Relaxed structures from a DFT study of Ba on Hf's site next to N on O's site in HfO2 (P21/c); at a 3-fold site of O

They can include metastable forms, forms that only their symmetry keeps from distorting, and reference structures, such as a clean host or a free molecule. Many lattices were held, and may come from another functional. Learned potentials proposed many of the starting structures, and made any amorphous part.

A supercell with the defect (1 Ba, 31 Hf, 1 N and 63 O atoms, charge +2, net moment 1 μB), relaxed in r2SCAN:
96
Lattice="1.7293 0 -10.4475 9.3624 0 5.2101 -5.1136 -10.3633 0.0068" pbc="T T T"
O -1.292 -8.47 -9.248
Ba 3.202 -0.463 -9.102
O -0.682 -5.965 -8.66
N -1.578 -8.205 -7.968
O 1.051 -3.882 -7.954
O 1.038 -9.028 -7.905
O 1.62 -6.496 -7.71
O 1.413 -1.464 -7.707
O -1.468 -9.289 -7.109
O 3.377 -4.289 -7.015
Hf -0.017 -5.381 -6.74
Hf 5.07 -5.398 -6.749
Hf 5.289 -0.168 -6.546
Hf 2.257 -7.948 -6.262
Hf 7.283 -2.872 -6.34
Hf 2.153 -2.806 -6.311
O 3.87 -1.55 -6.179
O 3.973 -6.938 -6.054
O -1.247 -6.79 -5.914
O 5.773 -9.078 -5.397
O 5.683 -3.917 -5.362
O 0.621 -3.918 -5.328
O 0.689 -9.076 -5.237
O 1.128 -6.438 -5.112
O 6.269 -6.444 -5.111
O 6.236 -1.262 -5.096
O 1.126 -1.232 -5.115
O -2.127 -8.715 -4.467
O 7.994 -3.484 -4.478
O 2.985 -8.639 -4.386
O 2.937 -3.424 -4.427
Hf -0.462 -2.363 -4.151
Hf 9.673 -2.402 -4.157
Hf 4.744 -7.651 -4.102
Hf -0.45 -7.551 -4.12
Hf 4.65 -2.384 -4.13
Hf -3.372 -10.145 -3.68
Hf 1.772 -4.969 -3.71
Hf 6.864 -4.984 -3.705
Hf 1.795 -10.13 -3.625
O 3.488 -6.058 -3.461
O 3.462 -0.893 -3.379
O 8.566 -0.877 -3.419
O -1.664 -6.14 -3.327
O 5.307 -3.813 -2.752
O 0.169 -9.024 -2.673
O 0.166 -3.867 -2.732
O 5.262 -8.966 -2.575
O 0.694 -6.514 -2.5
O 5.776 -6.438 -2.506
O 0.669 -1.338 -2.549
O 5.789 -1.324 -2.52
O 2.487 -9.521 -1.757
O 2.51 -4.287 -1.799
O 7.64 -4.294 -1.847
O -2.649 -9.493 -1.708
Hf 4.186 -5.43 -1.592
Hf 9.4 -0.185 -1.552
Hf -0.888 -5.45 -1.488
Hf 4.225 -0.202 -1.536
Hf 1.242 -2.826 -1.157
Hf 1.325 -7.997 -1.089
Hf 6.51 -2.784 -1.145
Hf 6.359 -7.889 -1.047
O 3.053 -6.935 -0.831
O 8.181 -1.718 -0.815
O -2.058 -6.962 -0.715
O 2.954 -1.614 -0.66
O 4.905 -3.969 -0.174
O -0.284 -9.118 -0.062
O 4.861 -9.094 -0.052
O -0.215 -3.992 -0.109
O -0.009 -1.467 -0.119
O 0.317 -6.432 0.113
O 5.345 -6.443 0.105
O 5.374 -1.285 0.061
O 2.017 -8.612 0.843
O 7.172 -3.477 0.789
O 2.024 -3.26 0.906
Hf 3.96 -2.614 0.923
Hf 3.761 -7.565 1.084
Hf -1.151 -7.455 1.139
Hf 0.876 -10.145 1.511
Hf 6.076 -5.019 1.524
Hf 0.914 -4.911 1.538
O 2.647 -5.974 1.763
O 7.679 -0.883 1.79
O 4.414 -9.034 2.487
O 4.494 -3.911 2.462
O 4.587 -1.334 2.56
O 4.917 -6.545 2.706
O 1.555 -9.543 3.431
O 6.762 -4.354 3.424
Hf 8.424 -0.213 3.679
Hf 5.504 -7.947 4.084
O 7.093 -1.664 4.37

A supercell with the defect (1 Ba, 31 Hf, 1 N and 63 O atoms, charge +2, net moment 1 μB), relaxed in HSE06:
96
Lattice="1.7293 0 -10.4475 9.3624 0 5.2101 -5.1136 -10.3633 0.0068" pbc="T T T"
O -1.279 -8.481 -9.218
Ba 3.175 -0.462 -9.107
O -0.687 -5.976 -8.644
N -1.584 -8.232 -7.954
O 1.061 -3.884 -7.963
O 1.052 -9.028 -7.902
O 1.611 -6.495 -7.704
O 1.403 -1.466 -7.702
O -1.466 -9.294 -7.118
O 3.386 -4.275 -7.032
Hf 5.063 -5.399 -6.751
Hf -0.022 -5.381 -6.742
Hf 5.287 -0.175 -6.541
Hf 2.262 -7.949 -6.259
Hf 7.292 -2.879 -6.339
Hf 2.156 -2.806 -6.313
O 3.866 -1.544 -6.17
O 3.962 -6.919 -6.035
O -1.252 -6.782 -5.905
O 5.783 -9.075 -5.405
O 5.695 -3.917 -5.371
O 0.632 -3.917 -5.336
O 0.698 -9.078 -5.24
O 1.119 -6.44 -5.105
O 6.263 -6.45 -5.105
O 6.223 -1.265 -5.091
O 1.118 -1.232 -5.112
O -2.121 -8.723 -4.478
O 8.009 -3.507 -4.499
O 2.998 -8.658 -4.403
O 2.946 -3.438 -4.443
Hf -0.465 -2.361 -4.153
Hf 9.664 -2.402 -4.157
Hf 4.741 -7.653 -4.101
Hf -0.456 -7.552 -4.121
Hf 4.646 -2.387 -4.129
Hf -3.367 -10.144 -3.681
Hf 1.775 -4.969 -3.711
Hf 6.87 -4.989 -3.705
Hf 1.797 -10.131 -3.622
O 3.478 -6.072 -3.444
O 3.454 -0.907 -3.365
O 8.552 -0.896 -3.4
O -1.673 -6.156 -3.313
O 5.32 -3.813 -2.762
O 0.177 -9.025 -2.675
O 0.18 -3.867 -2.74
O 5.258 -8.963 -2.571
O 0.683 -6.513 -2.493
O 5.769 -6.436 -2.502
O 0.66 -1.335 -2.547
O 5.779 -1.322 -2.514
O 7.651 -4.277 -1.865
O 2.495 -9.505 -1.774
O 2.521 -4.272 -1.816
O -2.641 -9.478 -1.723
Hf 4.181 -5.429 -1.594
Hf 9.397 -0.182 -1.551
Hf -0.89 -5.456 -1.487
Hf 4.22 -0.2 -1.535
Hf 1.244 -2.826 -1.159
Hf 1.329 -7.997 -1.088
Hf 6.515 -2.782 -1.146
Hf 6.359 -7.884 -1.045
O 3.046 -6.921 -0.816
O 8.17 -1.702 -0.798
O -2.065 -6.953 -0.698
O 2.944 -1.594 -0.64
O 4.908 -3.962 -0.182
O -0.274 -9.116 -0.063
O 4.87 -9.092 -0.053
O -0.199 -3.999 -0.12
O -0.021 -1.478 -0.123
O 0.31 -6.438 0.12
O 5.339 -6.445 0.109
O 5.368 -1.287 0.064
O 2.03 -8.629 0.825
O 7.184 -3.494 0.769
O 2.033 -3.274 0.888
Hf 3.961 -2.614 0.918
Hf 3.759 -7.566 1.083
Hf -1.152 -7.453 1.145
Hf 0.88 -10.141 1.511
Hf 6.084 -5.017 1.523
Hf 0.917 -4.911 1.537
O 2.639 -5.99 1.779
O 7.665 -0.904 1.809
O 4.424 -9.034 2.481
O 4.51 -3.91 2.452
O 4.568 -1.331 2.559
O 4.907 -6.543 2.712
O 1.574 -9.521 3.412
O 6.777 -4.34 3.405
Hf 8.419 -0.217 3.676
Hf 5.504 -7.943 4.078
O 7.076 -1.647 4.39

A supercell with the defect (1 Ba, 31 Hf, 1 N and 63 O atoms, charge +2, net moment 1 μB), relaxed in PBEsol:
96
Lattice="1.7293 0 -10.4475 9.3624 0 5.2101 -5.1136 -10.3633 0.0068" pbc="T T T"
O -1.302 -8.47 -9.242
Ba 3.184 -0.454 -9.103
O -0.686 -5.961 -8.66
N -1.554 -8.201 -7.955
O 1.051 -3.88 -7.952
O 1.041 -9.031 -7.902
O 1.618 -6.495 -7.707
O 1.418 -1.463 -7.712
O -1.453 -9.289 -7.109
O 3.38 -4.289 -7.016
Hf 5.072 -5.404 -6.75
Hf -0.016 -5.385 -6.739
Hf 5.298 -0.179 -6.546
Hf 2.253 -7.954 -6.262
Hf 7.285 -2.877 -6.341
Hf 2.153 -2.81 -6.313
O 3.873 -1.552 -6.175
O 3.971 -6.94 -6.051
O -1.25 -6.786 -5.91
O 5.776 -9.081 -5.4
O 5.684 -3.918 -5.359
O 0.623 -3.919 -5.327
O 0.69 -9.078 -5.234
O 1.127 -6.438 -5.11
O 6.268 -6.443 -5.118
O 6.243 -1.265 -5.09
O 1.126 -1.23 -5.119
O -2.123 -8.715 -4.471
O 7.999 -3.487 -4.481
O 2.988 -8.639 -4.387
O 2.939 -3.425 -4.429
Hf -0.458 -2.358 -4.151
Hf 9.673 -2.398 -4.157
Hf 4.748 -7.646 -4.104
Hf -0.448 -7.546 -4.118
Hf 4.653 -2.378 -4.129
Hf -3.371 -10.138 -3.683
Hf 1.77 -4.964 -3.709
Hf 6.858 -4.979 -3.708
Hf 1.794 -10.125 -3.622
O 3.485 -6.061 -3.459
O 3.458 -0.896 -3.376
O 8.564 -0.878 -3.415
O -1.669 -6.142 -3.325
O 0.169 -9.023 -2.67
O 0.166 -3.868 -2.732
O 5.308 -3.811 -2.75
O 5.272 -8.97 -2.581
O 0.669 -1.338 -2.55
O 0.691 -6.514 -2.499
O 5.777 -6.442 -2.515
O 5.785 -1.323 -2.519
O 2.492 -9.517 -1.758
O 2.516 -4.283 -1.802
O 7.641 -4.294 -1.848
O -2.647 -9.489 -1.716
Hf 4.187 -5.435 -1.593
Hf 9.404 -0.187 -1.552
Hf -0.888 -5.458 -1.485
Hf 4.224 -0.205 -1.533
Hf 1.24 -2.828 -1.155
Hf 1.319 -8.002 -1.087
Hf 6.363 -7.893 -1.054
Hf 6.509 -2.787 -1.145
O 3.047 -6.932 -0.829
O 8.18 -1.716 -0.815
O -2.063 -6.963 -0.711
O 2.942 -1.601 -0.647
O 4.905 -3.967 -0.173
O -0.285 -9.116 -0.06
O 4.863 -9.093 -0.056
O -0.214 -3.991 -0.109
O -0.01 -1.466 -0.12
O 0.313 -6.433 0.116
O 5.344 -6.44 0.096
O 5.369 -1.281 0.06
O 2.021 -8.614 0.84
O 7.174 -3.474 0.787
O 2.021 -3.257 0.905
Hf 3.96 -2.609 0.924
Hf 3.764 -7.56 1.079
Hf -1.158 -7.454 1.147
Hf 0.875 -10.141 1.51
Hf 6.074 -5.013 1.522
Hf 0.91 -4.908 1.538
O 2.642 -5.978 1.766
O 7.678 -0.884 1.79
O 4.414 -9.033 2.483
O 4.492 -3.913 2.463
O 4.597 -1.34 2.561
O 4.914 -6.545 2.698
O 1.557 -9.544 3.43
O 6.764 -4.354 3.42
Hf 8.426 -0.216 3.676
Hf 5.499 -7.949 4.077
O 7.093 -1.661 4.375

A supercell with the defect (1 Ba, 31 Hf, 1 N and 63 O atoms, charge +2, net moment 1 μB), relaxed in RPBE:
96
Lattice="1.7293 0 -10.4475 9.3624 0 5.2101 -5.1136 -10.3633 0.0068" pbc="T T T"
O -1.311 -8.469 -9.255
Ba 3.231 -0.465 -9.108
O -0.667 -5.938 -8.693
N -1.553 -8.191 -7.962
O 1.024 -9.027 -7.905
O 1.038 -3.869 -7.943
O 1.634 -6.497 -7.717
O 1.443 -1.448 -7.723
O -1.479 -9.3 -7.103
O 3.357 -4.32 -6.98
Hf -0.015 -5.384 -6.74
Hf 5.074 -5.4 -6.749
Hf 5.296 -0.17 -6.551
Hf 2.254 -7.95 -6.265
Hf 7.278 -2.867 -6.341
Hf 2.151 -2.8 -6.312
O 3.883 -1.566 -6.2
O 4.004 -6.987 -6.102
O -1.245 -6.793 -5.916
O 5.773 -9.091 -5.378
O 5.666 -3.92 -5.352
O 0.608 -3.922 -5.32
O 0.674 -9.077 -5.23
O 1.142 -6.435 -5.121
O 6.281 -6.439 -5.121
O 6.26 -1.261 -5.101
O 1.14 -1.226 -5.125
O -2.135 -8.702 -4.448
O 2.963 -8.599 -4.353
O 2.918 -3.396 -4.399
O 7.97 -3.441 -4.441
Hf -0.46 -2.362 -4.152
Hf 9.685 -2.396 -4.156
Hf 4.751 -7.654 -4.102
Hf -0.446 -7.547 -4.117
Hf 4.654 -2.382 -4.132
Hf -3.374 -10.143 -3.679
Hf 1.771 -4.967 -3.711
Hf 6.86 -4.979 -3.707
Hf 1.794 -10.127 -3.624
O 3.509 -6.028 -3.498
O 8.595 -0.836 -3.456
O 3.475 -0.873 -3.401
O -1.653 -6.117 -3.343
O 0.156 -9.019 -2.665
O 0.145 -3.867 -2.725
O 5.29 -3.811 -2.739
O 5.266 -8.969 -2.578
O 0.681 -1.344 -2.554
O 0.709 -6.516 -2.506
O 5.786 -6.445 -2.515
O 5.801 -1.328 -2.527
O 2.494 -4.309 -1.769
O 7.619 -4.325 -1.819
O 2.468 -9.553 -1.722
O -2.663 -9.515 -1.689
Hf 4.189 -5.432 -1.595
Hf 9.408 -0.183 -1.556
Hf -0.888 -5.448 -1.486
Hf 4.227 -0.204 -1.538
Hf 1.237 -2.824 -1.155
Hf 1.32 -7.999 -1.088
Hf 6.508 -2.786 -1.144
Hf 6.358 -7.892 -1.046
O 3.068 -6.966 -0.861
O 8.205 -1.75 -0.851
O -2.047 -6.986 -0.738
O 2.958 -1.632 -0.679
O 4.894 -3.976 -0.168
O -0.301 -9.124 -0.057
O -0.233 -3.982 -0.097
O 0.009 -1.444 -0.113
O 4.847 -9.096 -0.047
O 0.328 -6.422 0.106
O 5.349 -6.436 0.099
O 5.379 -1.281 0.056
O 7.149 -3.442 0.824
O 1.987 -8.573 0.884
O 2.002 -3.223 0.946
Hf 3.954 -2.613 0.927
Hf 3.757 -7.561 1.084
Hf -1.151 -7.457 1.134
Hf 0.873 -10.151 1.512
Hf 6.067 -5.017 1.527
Hf 0.912 -4.907 1.541
O 2.67 -5.932 1.726
O 7.706 -0.842 1.753
O 4.397 -9.031 2.495
O 4.475 -3.908 2.474
O 4.605 -1.338 2.553
O 4.928 -6.549 2.693
O 1.517 -9.595 3.474
O 6.735 -4.385 3.46
Hf 8.428 -0.206 3.682
Hf 5.5 -7.952 4.083
O 7.129 -1.706 4.327
